Relaxed structures: Fm-3m MgO(100) on R-3m KErS2(10-14)

4 cells of MgO(100) on 1 of KErS2(10-14), with [001] along [1-210]; the film is strained by +2.7% and −4.9% in the plane and +1.0% along its normal. The learned potential PET-MAD placed the film on the substrate, for up to three pairs of terminations. DFT then relaxed up to 6 Å on each side of the interface, with the rest of the substrate held and the rest of the film rigid, and the same atoms of each slab alone.

The interface (7 Er, 7 K, 36 Mg, 36 O and 14 S atoms), relaxed in r2SCAN+rVV10:
100
Lattice="3.9795 0 0 0 8.597 0 0 0 51.2" pbc="T T F"
K 0.006 6.032 6.699
S 1.993 8.497 6.695
Er 0 1.643 7.088
S 1.992 3.563 7.053
S 0.001 1.759 9.737
Er 1.989 3.681 9.805
K 1.992 7.913 9.806
S 0 5.531 9.982
S 1.99 3.672 12.587
K 0 1.228 12.773
Er 0 5.527 12.773
S 1.99 7.382 12.959
S 0 5.514 15.5
K 1.99 3.071 15.686
Er 1.99 7.369 15.686
S 0 0.627 15.872
S 1.99 7.356 18.413
Er 0 0.614 18.599
K 0 4.913 18.599
S 1.99 2.469 18.785
S 3.978 0.623 21.348
Er 1.988 2.446 21.523
K 1.987 6.816 21.517
S 3.977 4.342 21.612
S 1.987 2.575 24.237
Er 3.972 4.452 24.21
K 3.968 0.125 24.604
S 1.989 6.201 24.566
Mg 2.067 6.41 27.412
Mg 2.069 2.142 27.535
O 2.072 8.588 27.508
O 0.08 2.127 27.569
O 2.074 4.266 27.58
O 0.077 6.423 27.594
Mg 0.084 4.28 27.717
Mg 0.082 8.565 27.706
Mg 0.08 2.129 29.719
O 2.07 2.123 29.712
O 0.082 4.274 29.742
Mg 2.072 4.293 29.73
Mg 0.08 6.427 29.703
O 2.07 6.434 29.724
O 0.081 8.581 29.727
Mg 2.071 8.565 29.723
O 0.081 2.131 31.841
Mg 2.07 2.131 31.837
O 2.071 4.28 31.843
O 0.08 6.432 31.844
Mg 2.07 6.432 31.836
Mg 0.081 8.578 31.849
O 2.07 8.582 31.84
Mg 0.081 4.284 31.851
Mg 0.08 2.135 33.962
O 2.07 2.135 33.962
O 0.08 4.284 33.962
Mg 2.07 4.284 33.962
Mg 0.08 6.433 33.962
O 2.07 6.433 33.962
O 0.08 8.582 33.962
Mg 2.07 8.582 33.962
O 0.08 2.135 36.075
Mg 2.07 2.135 36.075
Mg 0.08 4.284 36.075
O 2.07 4.284 36.075
O 0.08 6.433 36.075
Mg 2.07 6.433 36.075
Mg 0.08 8.582 36.075
O 2.07 8.582 36.075
Mg 0.08 2.135 38.189
O 2.07 2.135 38.189
O 0.08 4.284 38.189
Mg 2.07 4.284 38.189
Mg 0.08 6.433 38.189
O 2.07 6.433 38.189
O 0.08 8.582 38.189
Mg 2.07 8.582 38.189
O 0.079 2.133 40.287
Mg 2.069 2.134 40.306
Mg 0.08 4.283 40.306
O 2.069 4.282 40.287
O 0.079 6.432 40.287
Mg 2.069 6.432 40.306
Mg 0.08 8.581 40.306
O 2.069 8.581 40.287
Mg 0.079 2.135 42.415
O 2.068 2.131 42.396
O 0.078 4.281 42.396
Mg 2.069 4.284 42.415
Mg 0.079 6.433 42.415
O 2.068 6.43 42.396
O 0.078 8.579 42.396
Mg 2.069 8.582 42.415
O 0.079 2.131 44.533
Mg 2.069 2.132 44.518
Mg 0.079 4.281 44.518
O 2.069 4.28 44.533
O 0.079 6.429 44.533
Mg 2.069 6.43 44.518
Mg 0.079 8.579 44.518
O 2.069 8.579 44.533

The strained slab of Fm-3m MgO(100) alone (36 Mg and 36 O atoms), relaxed in r2SCAN+rVV10:
72
Lattice="3.9795 0 0 0 8.597 0 0 0 30.24" pbc="T T F"
O 2.068 0.02 6.628
O 0.078 2.169 6.628
O 2.068 4.318 6.628
O 0.078 6.468 6.628
Mg 0.078 0.02 6.668
Mg 2.068 2.169 6.668
Mg 0.078 4.318 6.668
Mg 2.068 6.468 6.668
O 0.078 0.02 8.772
Mg 2.068 0.02 8.766
Mg 0.078 2.169 8.766
O 2.068 2.169 8.772
O 0.078 4.318 8.772
Mg 2.068 4.318 8.766
Mg 0.078 6.468 8.766
O 2.068 6.468 8.772
Mg 0.078 0.02 10.888
O 2.068 0.02 10.888
O 0.078 2.169 10.888
Mg 2.068 2.169 10.888
Mg 0.078 4.318 10.888
O 2.068 4.318 10.888
O 0.078 6.467 10.888
Mg 2.068 6.467 10.888
O 0.079 0.019 13.006
Mg 2.068 0.019 13.006
Mg 0.079 2.169 13.006
O 2.068 2.169 13.006
O 0.079 4.318 13.006
Mg 2.068 4.318 13.006
Mg 0.079 6.467 13.006
O 2.068 6.467 13.006
Mg 0.079 0.019 15.12
O 2.068 0.019 15.12
O 0.079 2.169 15.12
Mg 2.068 2.169 15.12
Mg 0.079 4.318 15.12
O 2.068 4.318 15.12
O 0.079 6.467 15.12
Mg 2.068 6.467 15.12
O 0.079 0.019 17.234
Mg 2.068 0.019 17.234
Mg 0.079 2.169 17.234
O 2.068 2.169 17.234
O 0.079 4.318 17.234
Mg 2.068 4.318 17.234
Mg 0.079 6.467 17.234
O 2.068 6.467 17.234
O 2.067 0.018 19.332
O 0.077 2.167 19.332
O 2.067 4.316 19.332
O 0.077 6.466 19.332
Mg 0.078 0.018 19.351
Mg 2.067 2.167 19.351
Mg 0.078 4.317 19.351
Mg 2.067 6.466 19.351
O 0.076 0.016 21.441
O 2.066 2.165 21.441
O 0.076 4.314 21.441
O 2.066 6.464 21.441
Mg 2.067 0.019 21.46
Mg 0.077 2.169 21.46
Mg 2.067 4.318 21.46
Mg 0.077 6.467 21.46
Mg 0.077 0.016 23.563
O 2.067 0.015 23.578
O 0.077 2.165 23.578
Mg 2.067 2.166 23.563
Mg 0.077 4.315 23.563
O 2.067 4.314 23.578
O 0.077 6.463 23.578
Mg 2.067 6.464 23.563
